Relaxed point defects in Ba2Al2Se5 (Pbca)

Each is one defect in a periodic cell, named by the atoms that it adds and removes. Nearby atoms may have rearranged, and its site needn't be the most stable one. Unless it was free, the lattice is the bulk crystal's, which may come from another functional.

Se in place of one Al atom (Al15Ba16Se41, charge +3), loosely relaxed in r2SCAN+rVV10:
72
Lattice="-11.9599 0 0 0 0 -12.8673 0 -13.3823 0" pbc="T T T"
Ba -5.961 -4.194 -12.581
Se -2.764 -4.049 -12.56
Ba -11.933 -10.825 -12.468
Se -3.188 -10.743 -12.525
Al -3.387 -13.063 -12.287
Al -2.624 -6.379 -12.314
Se -9.067 -12.825 -11.258
Se -0.749 -7.524 -11.32
Se -8.96 -6.031 -11.251
Se -5.263 -0.839 -11.261
Se -4.712 -7.015 -11.2
Se -1.255 -0.323 -11.22
Al -6.845 -12.649 -10.423
Al -11.185 -5.987 -10.292
Se -6.084 -10.512 -10.009
Se -11.892 -3.752 -10.019
Ba -8.86 -2.718 -9.918
Ba -8.98 -9.158 -9.821
Ba -2.947 -9.29 -9.473
Ba -2.981 -2.627 -9.502
Se -5.911 -3.833 -9.245
Se -11.859 -10.662 -9.071
Al -0.863 -12.773 -9.036
Al -5.124 -6.014 -9.027
Se -11.162 -1.084 -8.151
Se -3.071 -12.813 -8.115
Se -10.724 -6.968 -8.108
Se -2.91 -6.086 -8.081
Se -7.387 -0.268 -8.06
Se -6.704 -7.498 -8.03
Se -9.547 -12.953 -7.153
Al -8.574 -6.33 -7.152
Ba -5.893 -10.813 -6.734
Ba -0.039 -4.218 -6.742
Se -8.768 -4.077 -6.605
Se -8.923 -9.775 -6.25
Se -2.752 -2.676 -6.158
Se -3.227 -9.354 -6.137
Ba -5.927 -2.655 -6.095
Ba -0.106 -9.223 -6.047
Al -3.322 -7.021 -5.907
Al -2.695 -0.353 -5.922
Se -0.793 -12.517 -5.079
Se -8.845 -7.681 -5.047
Se -5.176 -5.871 -4.912
Se -9.056 -0.34 -4.949
Se -4.762 -13.118 -4.782
Se -1.247 -6.41 -4.746
Al -6.575 -7.457 -3.853
Al -11.327 -0.587 -3.875
Se -11.879 -2.817 -3.679
Se -5.976 -9.656 -3.562
Ba -8.948 -4.042 -3.306
Ba -8.995 -10.731 -3.126
Ba -2.986 -10.864 -3.016
Ba -2.951 -4.122 -3.032
Se -0.065 -9.571 -2.771
Se -5.93 -2.886 -2.844
Al -5.194 -0.698 -2.572
Al -0.827 -7.384 -2.542
Se -7.309 -6.42 -1.788
Se -10.72 -13.104 -1.699
Se -3.041 -7.315 -1.62
Se -11.183 -5.855 -1.606
Se -2.996 -0.636 -1.601
Se -6.78 -12.592 -1.546
Al -9.376 -7.013 -0.554
Al -8.613 -0.379 -0.562
Ba -0.023 -2.589 -0.358
Ba -5.934 -9.252 -0.304
Se -8.761 -2.698 -0.315
Se -9.169 -9.319 -0.195

Se in place of one Al atom (Al15Ba16Se41, charge +1), relaxed in r2SCAN+rVV10:
72
Lattice="-11.9599 0 0 0 0 -12.8673 0 -13.3823 0" pbc="T T T"
Se -3.177 -10.737 -12.582
Se -2.777 -4.034 -12.562
Ba -11.94 -10.823 -12.502
Ba -5.985 -4.148 -12.526
Al -3.309 -13.067 -12.362
Al -2.639 -6.365 -12.311
Se -5.167 -0.856 -11.397
Se -0.78 -7.535 -11.328
Se -8.959 -12.794 -11.193
Se -4.737 -7.008 -11.204
Se -8.939 -6.079 -11.217
Se -1.225 -0.317 -11.237
Al -6.688 -12.707 -10.361
Al -11.171 -6.037 -10.295
Se -6.036 -10.494 -10.085
Se -11.886 -3.832 -10.056
Ba -8.981 -9.235 -9.842
Ba -8.934 -2.565 -9.779
Ba -2.98 -9.271 -9.489
Ba -2.961 -2.581 -9.487
Se -0.015 -10.583 -9.181
Se -5.919 -3.84 -9.244
Al -0.873 -12.74 -9.025
Al -5.191 -6.039 -9.01
Se -3.092 -12.764 -8.104
Se -10.721 -7.015 -8.091
Se -2.966 -6.083 -8.071
Se -6.903 -0.328 -8.139
Se -6.77 -7.528 -7.969
Se -11.435 -0.992 -7.941
Se -9.342 -12.982 -7.117
Al -8.624 -6.361 -6.991
Ba -5.895 -10.799 -6.796
Ba -0.049 -4.188 -6.78
Se -8.79 -4.031 -6.69
Se -9.105 -10.588 -6.631
Se -3.184 -9.337 -6.136
Ba -0.026 -9.228 -6.063
Ba -5.955 -2.664 -6.078
Se -2.777 -2.655 -6.135
Al -3.338 -7.008 -5.883
Al -2.703 -0.324 -5.915
Se -0.847 -12.507 -4.947
Se -5.19 -5.858 -4.879
Se -8.997 -0.427 -4.868
Se -4.792 -13.093 -4.787
Se -8.977 -7.358 -4.821
Se -1.245 -6.386 -4.751
Al -6.745 -7.374 -3.863
Al -11.292 -0.608 -3.877
Se -11.86 -2.84 -3.659
Se -6.03 -9.571 -3.634
Ba -8.953 -4.192 -3.361
Ba -9.002 -10.695 -3.278
Ba -3.037 -10.812 -3.045
Ba -2.969 -4.097 -3.035
Se -0.086 -9.554 -2.786
Se -5.956 -2.862 -2.808
Al -5.203 -0.671 -2.58
Al -0.809 -7.354 -2.546
Se -10.691 -13.087 -1.69
Se -7.216 -6.408 -1.66
Se -2.96 -0.618 -1.685
Se -6.793 -12.555 -1.568
Se -3.034 -7.287 -1.631
Se -11.18 -5.862 -1.527
Al -9.319 -7.012 -0.532
Al -8.599 -0.356 -0.524
Se -9.169 -9.34 -0.257
Ba -5.939 -9.256 -0.35
Se -8.767 -2.677 -0.268
Ba -0.003 -2.596 -0.348

Se in place of one Al atom (Al15Ba16Se41, charge +2, atomic moments summing to 0.6 μB), loosely relaxed in r2SCAN+rVV10:
72
Lattice="-11.9599 0 0 0 0 -12.8673 0 -13.3823 0" pbc="T T T"
Se -3.179 -10.737 -12.564
Ba -6.008 -4.188 -12.551
Se -2.794 -4.044 -12.581
Ba -11.946 -10.818 -12.477
Al -3.324 -13.065 -12.329
Al -2.634 -6.373 -12.342
Se -0.766 -7.537 -11.367
Se -5.177 -0.872 -11.384
Se -8.945 -6.071 -11.276
Se -8.974 -12.784 -11.156
Se -4.721 -7.005 -11.228
Se -1.223 -0.31 -11.203
Al -6.688 -12.709 -10.357
Al -11.175 -6.017 -10.344
Se -6.024 -10.503 -10.062
Se -11.891 -3.817 -10.06
Ba -8.958 -9.237 -9.82
Ba -8.923 -2.58 -9.758
Ba -2.97 -9.269 -9.502
Ba -2.991 -2.6 -9.511
Se -5.939 -3.83 -9.254
Se -11.915 -10.608 -9.11
Al -5.158 -6.008 -9.052
Al -0.905 -12.72 -9.009
Se -3.106 -12.775 -8.087
Se -6.712 -7.515 -8.052
Se -10.728 -6.998 -8.144
Se -2.939 -6.078 -8.104
Se -6.979 -0.294 -8.12
Se -11.396 -1.018 -7.971
Al -8.591 -6.354 -7.18
Se -9.528 -13.121 -7.141
Ba -5.908 -10.829 -6.771
Ba -0.056 -4.226 -6.78
Se -8.788 -4.109 -6.571
Se -8.936 -9.829 -6.252
Se -3.234 -9.337 -6.151
Se -2.765 -2.66 -6.164
Ba -0.092 -9.249 -6.057
Ba -5.944 -2.652 -6.091
Al -3.332 -7.009 -5.922
Al -2.704 -0.333 -5.898
Se -8.863 -7.703 -5.09
Se -0.836 -12.496 -4.981
Se -5.189 -5.871 -4.922
Se -9.055 -0.39 -4.883
Se -4.779 -13.11 -4.761
Se -1.25 -6.406 -4.768
Al -6.609 -7.458 -3.884
Al -11.325 -0.584 -3.844
Se -11.904 -2.815 -3.667
Se -5.999 -9.652 -3.584
Ba -8.962 -3.97 -3.266
Ba -9.002 -10.777 -3.153
Ba -2.997 -10.832 -3.022
Ba -2.959 -4.108 -3.046
Se -0.06 -9.56 -2.781
Se -5.929 -2.869 -2.805
Al -0.82 -7.375 -2.563
Al -5.179 -0.682 -2.548
Se -7.318 -6.406 -1.819
Se -3.043 -7.296 -1.658
Se -10.719 -13.115 -1.64
Se -11.177 -5.852 -1.617
Se -2.945 -0.619 -1.647
Se -6.788 -12.593 -1.521
Al -9.366 -7.029 -0.576
Al -8.61 -0.358 -0.473
Ba -5.937 -9.25 -0.326
Ba -0.03 -2.593 -0.335
Se -9.17 -9.34 -0.224
Se -8.778 -2.676 -0.206

Ba in place of one Se atom (Al16Ba17Se39, charge +2), loosely relaxed in r2SCAN+rVV10:
72
Lattice="-11.9599 0 0 0 0 -12.8673 0 -13.3823 0" pbc="T T T"
Ba -0.243 -10.46 -12.814
Se -8.704 -2.401 -12.7
Se -3.304 -10.783 -12.603
Se -2.772 -4.039 -12.557
Al -3.291 -13.111 -12.462
Ba -5.973 -4.099 -12.501
Al -2.679 -6.364 -12.307
Se -5.011 -0.951 -11.392
Se -0.849 -7.531 -11.262
Se -9.018 -6.08 -11.253
Se -4.776 -7.008 -11.196
Se -1.223 -0.302 -11.226
Al -6.752 -12.777 -10.873
Ba -10.086 -12.98 -10.686
Al -11.247 -6.037 -10.265
Se -6.202 -10.592 -10.202
Se -11.932 -3.839 -10.007
Ba -8.955 -9.004 -9.762
Ba -3.098 -9.327 -9.53
Ba -8.869 -3.196 -9.523
Se -0.04 -10.583 -9.407
Ba -2.912 -2.622 -9.446
Se -5.816 -3.857 -9.178
Al -0.978 -12.703 -8.974
Al -5.127 -6.065 -8.967
Se -7.56 -0.351 -8.532
Se -2.909 -6.137 -8.074
Se -3.114 -12.764 -8.032
Se -10.708 -6.897 -8.032
Se -11.303 -0.838 -7.977
Se -6.736 -7.527 -7.902
Al -9.398 -13.062 -6.984
Ba -6.022 -10.883 -6.89
Se -9.23 -10.729 -6.805
Al -8.587 -6.394 -6.845
Ba -0.011 -4.09 -6.661
Se -8.727 -4.072 -6.454
Se -3.253 -9.362 -6.194
Ba -0.05 -9.238 -6.193
Se -2.776 -2.653 -6.099
Ba -6.004 -2.449 -6.124
Al -3.381 -7.027 -5.89
Al -2.593 -0.332 -5.843
Se -0.729 -12.536 -4.859
Se -5.194 -5.805 -4.884
Se -4.719 -13.06 -4.84
Se -1.272 -6.373 -4.789
Se -8.926 -0.542 -4.795
Se -9.025 -7.319 -4.701
Al -6.757 -7.319 -3.867
Se -6.047 -9.518 -3.713
Al -11.098 -0.575 -3.692
Se -11.84 -2.78 -3.529
Ba -8.975 -10.75 -3.419
Ba -8.922 -4.075 -3.204
Ba -3.075 -10.766 -3.132
Se -0.067 -9.509 -2.977
Ba -2.968 -4.103 -3.029
Se -5.927 -2.818 -2.77
Al -0.795 -7.323 -2.62
Al -5.061 -0.666 -2.639
Se -2.814 -0.618 -1.759
Se -6.532 -12.422 -1.717
Se -2.991 -7.334 -1.62
Se -7.219 -6.399 -1.618
Se -11.175 -5.9 -1.498
Se -10.43 -12.989 -1.397
Al -9.317 -7.086 -0.555
Ba -5.953 -9.222 -0.418
Ba -11.911 -2.654 -0.303
Al -8.079 -0.162 -0.327
Se -9.178 -9.427 -0.195

Ba in place of one Se atom (Al16Ba17Se39, charge +4), loosely relaxed in r2SCAN+rVV10:
72
Lattice="-11.9599 0 0 0 0 -12.8673 0 -13.3823 0" pbc="T T T"
Ba -0.14 -10.714 -12.655
Se -3.268 -10.774 -12.61
Se -2.84 -4.002 -12.605
Se -8.7 -2.24 -12.639
Al -3.251 -13.095 -12.446
Ba -6.06 -4.147 -12.443
Al -2.696 -6.334 -12.307
Ba -8.216 -12.636 -11.443
Se -0.865 -7.552 -11.331
Se -5.076 -0.802 -11.325
Se -1.173 -0.344 -11.336
Se -9.025 -6.103 -11.18
Se -4.775 -6.945 -11.127
Al -11.288 -6.082 -10.26
Se -0.014 -3.882 -10.051
Se -6.008 -10.613 -9.966
Ba -8.977 -9.039 -9.655
Ba -8.976 -3.033 -9.552
Ba -2.915 -2.677 -9.514
Al -5.284 -12.792 -9.427
Se -0.028 -10.525 -9.358
Ba -3.004 -9.178 -9.449
Al -0.745 -12.709 -9.202
Se -5.894 -3.787 -9.176
Al -5.175 -5.98 -8.925
Se -7.266 -0.356 -8.32
Se -3.117 -12.694 -8.161
Se -11.081 -0.792 -8.221
Se -10.806 -6.958 -8.02
Se -2.963 -6.042 -7.999
Se -6.773 -7.451 -7.888
Al -9.34 -12.981 -7.063
Al -8.686 -6.4 -6.886
Se -9.249 -10.684 -6.758
Ba -0.154 -4.1 -6.746
Ba -6.102 -10.522 -6.621
Se -8.879 -4.091 -6.548
Se -3.254 -9.27 -6.11
Ba -0.07 -9.242 -6.098
Se -2.954 -2.631 -6.147
Ba -6.168 -2.538 -6.074
Al -2.791 -0.34 -5.867
Al -3.387 -6.939 -5.805
Se -0.875 -12.569 -5.046
Se -4.889 -13.01 -4.866
Se -9.038 -0.598 -4.907
Se -5.276 -5.759 -4.819
Se -9.014 -7.427 -4.747
Se -1.279 -6.341 -4.693
Al -11.278 -0.686 -3.962
Al -6.781 -7.328 -3.797
Se -0.031 -2.879 -3.62
Se -6.061 -9.515 -3.518
Ba -9.045 -10.741 -3.402
Ba -9.179 -4.417 -3.393
Ba -3.05 -10.76 -3.107
Ba -3.091 -4.07 -3.021
Se -0.089 -9.566 -2.835
Se -6.516 -2.509 -2.685
Al -5.206 -0.495 -2.646
Al -0.862 -7.38 -2.536
Se -10.488 -13.271 -1.767
Se -3.014 -0.673 -1.778
Al -8.238 -0.946 -1.719
Se -3.085 -7.294 -1.614
Se -7.299 -6.394 -1.582
Se -6.761 -12.432 -1.524
Se -11.211 -5.995 -1.413
Al -9.34 -7.147 -0.449
Ba -5.878 -9.105 -0.319
Ba -11.878 -2.719 -0.318
Se -9.109 -9.525 -0.093

Ba in place of one Se atom (Al16Ba17Se39, charge -2), loosely relaxed in r2SCAN+rVV10:
72
Lattice="-11.9599 0 0 0 0 -12.8673 0 -13.3823 0" pbc="T T T"
Ba -11.901 -10.787 -12.589
Se -3.144 -10.772 -12.583
Se -2.76 -4.066 -12.587
Ba -6.019 -4.01 -12.554
Al -3.188 -13.133 -12.394
Al -2.655 -6.382 -12.347
Al -9.349 -0.209 -12.32
Al -6.88 -12.824 -11.81
Se -4.981 -0.958 -11.46
Se -0.819 -7.537 -11.305
Se -9.046 -5.896 -11.337
Se -4.772 -7.011 -11.245
Se -1.164 -0.302 -11.158
Se -6.267 -10.77 -10.362
Al -11.253 -5.975 -10.308
Ba -8.836 -8.789 -10.057
Se -11.933 -3.795 -9.998
Ba -8.888 -2.649 -9.856
Ba -9.229 -12.143 -9.654
Ba -3.138 -9.387 -9.567
Ba -2.964 -2.56 -9.522
Se -0.085 -10.502 -9.236
Se -5.875 -3.861 -9.231
Al -0.829 -12.733 -8.959
Al -5.154 -6.048 -9.033
Se -3.087 -12.773 -8.147
Se -10.711 -6.965 -8.116
Se -2.939 -6.163 -8.12
Se -6.739 -7.527 -7.955
Se -11.153 -0.843 -7.907
Se -7.279 -0.482 -7.889
Al -8.617 -6.339 -6.956
Ba -6.008 -10.941 -6.937
Ba -0.001 -4.099 -6.747
Se -8.76 -4.024 -6.688
Al -9.221 -13.299 -6.634
Se -9.182 -10.918 -6.458
Se -3.208 -9.41 -6.198
Se -2.787 -2.649 -6.2
Ba -11.901 -9.296 -6.106
Ba -5.967 -2.628 -6.031
Al -3.346 -7.081 -5.934
Al -2.725 -0.313 -5.94
Se -0.85 -12.54 -5.041
Se -5.161 -5.875 -4.92
Se -4.776 -13.079 -4.783
Se -9.029 -7.27 -4.799
Se -1.253 -6.425 -4.831
Se -9.042 -0.768 -4.464
Al -6.79 -7.347 -3.918
Al -11.389 -0.644 -3.759
Se -6.085 -9.548 -3.748
Se -0.022 -2.899 -3.637
Ba -8.953 -3.967 -3.285
Ba -8.938 -11.061 -3.13
Ba -3.024 -10.851 -3.064
Ba -2.95 -4.127 -3.045
Se -0.031 -9.558 -2.86
Se -5.838 -2.803 -2.779
Al -0.776 -7.372 -2.63
Al -5.032 -0.623 -2.495
Se -3.001 -7.327 -1.67
Se -7.175 -6.317 -1.723
Se -2.753 -0.631 -1.74
Se -11.024 -13.083 -1.636
Se -11.234 -5.822 -1.585
Se -6.37 -12.368 -1.403
Al -9.309 -6.92 -0.671
Ba -5.884 -9.23 -0.468
Se -9.143 -9.232 -0.349
Ba -11.876 -2.552 -0.282
Se -8.71 -2.481 -0.34

Ba in place of one Se atom (Al16Ba17Se39, charge -4), loosely relaxed in r2SCAN+rVV10:
72
Lattice="-11.9599 0 0 0 0 -12.8673 0 -13.3823 0" pbc="T T T"
Ba -11.93 -10.849 -12.55
Se -3.167 -10.781 -12.629
Se -2.721 -4.064 -12.588
Ba -5.971 -4.004 -12.556
Al -3.212 -13.154 -12.409
Al -2.612 -6.382 -12.348
Al -9.361 -0.256 -12.271
Al -6.93 -12.792 -11.87
Se -5.055 -0.958 -11.519
Se -0.789 -7.552 -11.278
Se -4.72 -7.031 -11.255
Se -9.017 -5.947 -11.322
Se -1.231 -0.276 -11.149
Se -6.415 -10.736 -10.46
Al -11.231 -5.969 -10.297
Ba -8.998 -8.88 -10.07
Se -11.903 -3.785 -10.025
Ba -8.803 -2.704 -9.824
Ba -9.295 -12.203 -9.588
Ba -3.166 -9.527 -9.539
Ba -2.97 -2.426 -9.517
Se -5.828 -3.897 -9.232
Se -0.174 -10.718 -9.148
Al -5.116 -6.082 -9.043
Al -1.012 -13.019 -8.663
Se -3.741 -12.495 -8.311
Se -10.711 -6.957 -8.089
Se -2.913 -6.214 -8.128
Se -6.754 -7.569 -8.034
Se -7.121 -0.43 -7.945
Se -10.799 -1.029 -7.815
Al -8.584 -6.373 -6.962
Ba -6.034 -10.874 -6.844
Ba -11.898 -4.019 -6.772
Se -8.667 -4.07 -6.665
Al -2.462 -0.236 -6.589
Al -9.022 -0.05 -6.592
Se -9.183 -11.013 -6.446
Se -2.757 -2.606 -6.258
Ba -11.894 -9.362 -6.128
Se -3.189 -9.384 -6.141
Ba -5.899 -2.558 -6.033
Al -3.293 -7.066 -5.92
Se -0.834 -12.518 -5.1
Se -5.131 -5.858 -4.932
Se -4.7 -13.091 -4.837
Se -8.986 -7.308 -4.802
Se -1.203 -6.382 -4.833
Se -8.906 -0.766 -4.357
Al -6.751 -7.327 -3.91
Al -11.327 -0.592 -3.845
Se -6.045 -9.517 -3.707
Se -11.92 -2.852 -3.656
Ba -8.92 -3.955 -3.291
Ba -8.922 -11.028 -3.157
Ba -3.003 -10.928 -3.117
Ba -2.897 -4.045 -3.067
Se -0.039 -9.541 -2.855
Se -5.815 -2.793 -2.777
Al -0.753 -7.348 -2.638
Al -5.03 -0.573 -2.619
Se -2.769 -0.644 -1.755
Se -11.008 -13.035 -1.694
Se -2.973 -7.298 -1.681
Se -7.164 -6.302 -1.715
Se -11.214 -5.788 -1.582
Se -6.378 -12.349 -1.442
Al -9.309 -6.915 -0.67
Ba -5.894 -9.222 -0.469
Se -9.177 -9.226 -0.373
Se -8.72 -2.537 -0.329
Ba -11.897 -2.446 -0.276

Ba in place of one Se atom (Al16Ba17Se39, charge +3, atomic moments summing to 0.4 μB), loosely relaxed in r2SCAN+rVV10:
72
Lattice="-11.9599 0 0 0 0 -12.8673 0 -13.3823 0" pbc="T T T"
Se -8.694 -2.277 -12.675
Se -3.287 -10.754 -12.59
Ba -0.155 -10.677 -12.642
Se -2.812 -3.993 -12.589
Ba -6.042 -4.126 -12.477
Al -3.247 -13.078 -12.441
Al -2.691 -6.321 -12.302
Ba -8.189 -12.69 -11.593
Se -0.864 -7.537 -11.318
Se -5.07 -0.804 -11.331
Se -1.184 -0.319 -11.305
Se -9.017 -6.118 -11.17
Se -4.779 -6.944 -11.141
Al -11.273 -6.077 -10.249
Se -6.046 -10.626 -9.975
Se -11.958 -3.878 -10.032
Ba -8.992 -9.065 -9.649
Ba -8.96 -3.015 -9.57
Ba -2.908 -2.682 -9.517
Al -5.324 -12.803 -9.431
Ba -3.038 -9.176 -9.448
Se -0.058 -10.506 -9.326
Al -0.761 -12.697 -9.172
Se -5.882 -3.793 -9.183
Al -5.178 -5.989 -8.931
Se -7.28 -0.357 -8.301
Se -3.143 -12.692 -8.165
Se -11.094 -0.787 -8.209
Se -10.797 -6.955 -8.01
Se -2.964 -6.055 -8.006
Se -6.778 -7.467 -7.896
Al -9.363 -12.982 -7.027
Al -8.676 -6.395 -6.873
Se -9.253 -10.678 -6.732
Ba -0.11 -4.087 -6.714
Ba -6.097 -10.567 -6.613
Se -8.845 -4.083 -6.548
Se -2.908 -2.626 -6.178
Se -3.254 -9.299 -6.112
Ba -0.071 -9.226 -6.078
Ba -6.117 -2.556 -6.055
Al -2.784 -0.333 -5.873
Al -3.388 -6.967 -5.816
Se -0.875 -12.549 -5.054
Se -4.868 -13.032 -4.852
Se -9.051 -0.607 -4.854
Se -5.263 -5.805 -4.835
Se -9.031 -7.378 -4.724
Se -1.287 -6.341 -4.713
Al -11.302 -0.641 -3.871
Al -6.796 -7.333 -3.801
Se -0.032 -2.856 -3.599
Se -6.083 -9.529 -3.519
Ba -9.076 -10.741 -3.375
Ba -9.081 -4.231 -3.333
Ba -3.06 -10.78 -3.099
Ba -3.076 -4.065 -3.02
Se -0.112 -9.535 -2.823
Se -6.14 -2.747 -2.719
Al -5.175 -0.612 -2.641
Al -0.856 -7.341 -2.541
Al -8.476 -1.046 -1.919
Se -2.958 -0.617 -1.763
Se -10.684 -13.109 -1.687
Se -6.846 -12.584 -1.654
Se -3.079 -7.278 -1.607
Se -7.297 -6.397 -1.582
Se -11.188 -5.953 -1.441
Al -9.344 -7.125 -0.457
Ba -5.901 -9.106 -0.327
Ba -11.87 -2.669 -0.322
Se -9.12 -9.509 -0.093

Ba in place of one Se atom (Al16Ba17Se39, charge +1, atomic moments summing to 0.3 μB), loosely relaxed in r2SCAN+rVV10:
72
Lattice="-11.9599 0 0 0 0 -12.8673 0 -13.3823 0" pbc="T T T"
Ba -0.116 -10.626 -12.665
Se -3.256 -10.798 -12.594
Se -2.769 -4.065 -12.562
Ba -5.979 -4.085 -12.533
Al -3.099 -13.138 -12.418
Al -2.672 -6.385 -12.326
Al -6.641 -12.85 -11.621
Se -4.846 -1.006 -11.443
Se -0.837 -7.527 -11.275
Se -9.042 -5.94 -11.302
Se -4.791 -7.021 -11.216
Se -1.03 -0.253 -11.184
Se -6.368 -10.789 -10.362
Al -11.263 -5.984 -10.277
Ba -9.397 -12.327 -9.954
Se -11.901 -3.786 -9.999
Ba -8.85 -8.75 -9.871
Ba -8.843 -2.837 -9.711
Ba -3.15 -9.346 -9.54
Ba -2.895 -2.597 -9.452
Se -0.092 -10.484 -9.297
Se -5.836 -3.846 -9.214
Al -5.132 -6.042 -9
Al -0.863 -12.695 -8.941
Se -3.083 -12.776 -8.099
Se -10.731 -6.92 -8.062
Se -2.92 -6.139 -8.088
Se -11.169 -0.839 -7.973
Se -7.369 -0.458 -8.03
Se -6.707 -7.516 -7.893
Ba -6.008 -10.96 -6.939
Al -8.61 -6.367 -6.895
Al -9.272 -13.232 -6.724
Se -9.215 -10.842 -6.744
Ba -0.015 -4.084 -6.705
Se -8.753 -4.049 -6.617
Se -3.248 -9.386 -6.205
Ba -0.01 -9.261 -6.147
Se -2.793 -2.638 -6.128
Ba -5.986 -2.566 -6.045
Al -3.376 -7.053 -5.906
Al -2.7 -0.311 -5.876
Se -0.802 -12.538 -4.988
Se -5.194 -5.859 -4.876
Se -4.795 -13.057 -4.759
Se -9.031 -7.325 -4.756
Se -1.27 -6.403 -4.809
Se -8.989 -0.653 -4.539
Al -6.781 -7.369 -3.885
Al -11.293 -0.626 -3.752
Se -6.081 -9.583 -3.714
Se -11.932 -2.863 -3.59
Ba -9.01 -10.842 -3.339
Ba -8.945 -4.029 -3.283
Ba -3.035 -10.776 -3.124
Ba -2.971 -4.123 -3.041
Se -0.056 -9.538 -2.892
Se -5.893 -2.815 -2.746
Al -0.797 -7.348 -2.622
Al -5.093 -0.644 -2.515
Se -2.79 -0.583 -1.782
Se -7.226 -6.379 -1.67
Se -10.82 -13.03 -1.581
Se -3.009 -7.34 -1.64
Se -11.202 -5.87 -1.545
Se -6.654 -12.516 -1.367
Al -9.33 -7.012 -0.594
Ba -5.934 -9.218 -0.457
Ba -11.946 -2.604 -0.317
Se -9.171 -9.34 -0.222
Se -8.781 -2.544 -0.165
Al -8.75 -0.166 -0.222

Ba in place of one Se atom (Al16Ba17Se39, charge -1, atomic moments summing to 0.3 μB), relaxed in r2SCAN+rVV10:
72
Lattice="-11.9599 0 0 0 0 -12.8673 0 -13.3823 0" pbc="T T T"
Ba -11.95 -10.787 -12.604
Se -3.152 -10.765 -12.586
Se -2.767 -4.065 -12.576
Ba -5.994 -4.046 -12.542
Al -3.191 -13.124 -12.402
Al -9.303 -0.34 -12.44
Al -2.664 -6.382 -12.332
Al -6.821 -12.825 -11.929
Se -4.988 -0.96 -11.475
Se -0.831 -7.543 -11.299
Se -9.057 -5.917 -11.313
Se -4.783 -7.012 -11.217
Se -1.171 -0.295 -11.165
Se -6.315 -10.794 -10.423
Al -11.269 -5.993 -10.282
Se -11.941 -3.805 -9.99
Ba -8.795 -8.738 -9.922
Ba -9.237 -12.161 -9.796
Ba -8.903 -2.718 -9.833
Ba -3.127 -9.375 -9.561
Ba -2.966 -2.562 -9.506
Se -0.061 -10.504 -9.262
Se -5.884 -3.842 -9.225
Al -0.841 -12.716 -8.966
Al -5.144 -6.022 -9.009
Se -3.082 -12.769 -8.121
Se -10.729 -6.958 -8.079
Se -2.934 -6.142 -8.096
Se -7.332 -0.462 -7.957
Se -6.706 -7.493 -7.881
Se -11.146 -0.813 -7.947
Ba -6 -10.96 -6.958
Al -8.629 -6.327 -6.925
Al -9.244 -13.264 -6.663
Ba -0.007 -4.099 -6.726
Se -8.764 -4.014 -6.679
Se -9.182 -10.874 -6.577
Se -3.225 -9.397 -6.202
Se -2.793 -2.641 -6.179
Ba -11.931 -9.3 -6.107
Ba -5.985 -2.597 -6.039
Al -3.358 -7.066 -5.913
Al -2.704 -0.31 -5.916
Se -0.835 -12.539 -4.996
Se -5.168 -5.85 -4.886
Se -4.774 -13.074 -4.79
Se -9.044 -7.27 -4.78
Se -1.257 -6.427 -4.806
Se -9.017 -0.73 -4.493
Al -6.799 -7.339 -3.916
Se -6.084 -9.535 -3.77
Al -11.345 -0.646 -3.75
Se -11.956 -2.895 -3.616
Ba -8.947 -3.995 -3.301
Ba -8.944 -10.986 -3.209
Ba -3.052 -10.833 -3.08
Ba -2.945 -4.116 -3.032
Se -0.047 -9.574 -2.85
Se -5.843 -2.785 -2.767
Al -0.775 -7.38 -2.61
Al -5.015 -0.618 -2.511
Se -3.003 -7.326 -1.656
Se -7.212 -6.349 -1.696
Se -2.739 -0.61 -1.745
Se -10.926 -13.081 -1.621
Se -11.202 -5.861 -1.565
Se -6.349 -12.322 -1.473
Al -9.318 -6.983 -0.613
Ba -5.867 -9.2 -0.488
Ba -11.912 -2.559 -0.279
Se -8.731 -2.605 -0.327
Se -9.126 -9.303 -0.248

Ba in place of one Se atom (Al16Ba17Se39, charge -3, atomic moments summing to 0.3 μB), loosely relaxed in r2SCAN+rVV10:
72
Lattice="-11.9599 0 0 0 0 -12.8673 0 -13.3823 0" pbc="T T T"
Se -3.175 -10.778 -12.619
Ba -0.013 -10.847 -12.552
Se -2.735 -4.072 -12.581
Ba -5.963 -4.039 -12.546
Al -3.203 -13.149 -12.404
Al -9.317 -0.349 -12.427
Al -2.621 -6.39 -12.333
Al -6.87 -12.805 -11.957
Se -5.05 -0.968 -11.53
Se -0.797 -7.562 -11.273
Se -9.026 -5.963 -11.295
Se -4.731 -7.035 -11.232
Se -1.222 -0.278 -11.142
Se -6.457 -10.77 -10.513
Al -11.25 -5.979 -10.28
Se -11.912 -3.79 -10.021
Ba -8.936 -8.827 -9.943
Ba -8.813 -2.749 -9.804
Ba -9.316 -12.262 -9.705
Ba -3.159 -9.51 -9.528
Ba -2.966 -2.433 -9.503
Se -0.152 -10.703 -9.166
Se -5.826 -3.882 -9.229
Al -5.104 -6.063 -9.024
Al -1.007 -12.992 -8.666
Se -3.731 -12.488 -8.318
Se -10.725 -6.938 -8.06
Se -2.907 -6.193 -8.106
Se -6.726 -7.542 -7.971
Se -7.141 -0.423 -7.988
Se -10.81 -1.015 -7.859
Al -8.59 -6.357 -6.937
Ba -6.029 -10.888 -6.84
Ba -11.911 -4.013 -6.757
Se -8.673 -4.054 -6.661
Se -9.189 -10.968 -6.55
Al -2.433 -0.22 -6.592
Al -9.039 -0.015 -6.636
Se -2.754 -2.582 -6.249
Ba -11.916 -9.354 -6.121
Se -3.199 -9.373 -6.14
Ba -5.901 -2.538 -6.04
Al -3.302 -7.054 -5.901
Se -0.818 -12.512 -5.065
Se -5.137 -5.84 -4.906
Se -4.702 -13.085 -4.839
Se -9 -7.297 -4.787
Se -1.206 -6.383 -4.812
Se -8.896 -0.728 -4.404
Al -6.759 -7.317 -3.906
Al -11.299 -0.595 -3.838
Se -6.053 -9.506 -3.717
Se -11.908 -2.85 -3.637
Ba -8.917 -3.972 -3.307
Ba -8.934 -10.972 -3.221
Ba -3.026 -10.909 -3.122
Ba -2.903 -4.038 -3.067
Se -0.047 -9.557 -2.841
Se -5.823 -2.784 -2.764
Al -0.758 -7.36 -2.622
Al -5.024 -0.572 -2.628
Se -2.763 -0.626 -1.751
Se -10.921 -13.047 -1.672
Se -2.98 -7.297 -1.668
Se -7.202 -6.329 -1.693
Se -11.191 -5.827 -1.571
Se -6.374 -12.317 -1.49
Al -9.32 -6.963 -0.621
Ba -5.884 -9.204 -0.479
Se -9.169 -9.28 -0.292
Se -8.741 -2.63 -0.32
Ba -11.923 -2.473 -0.277
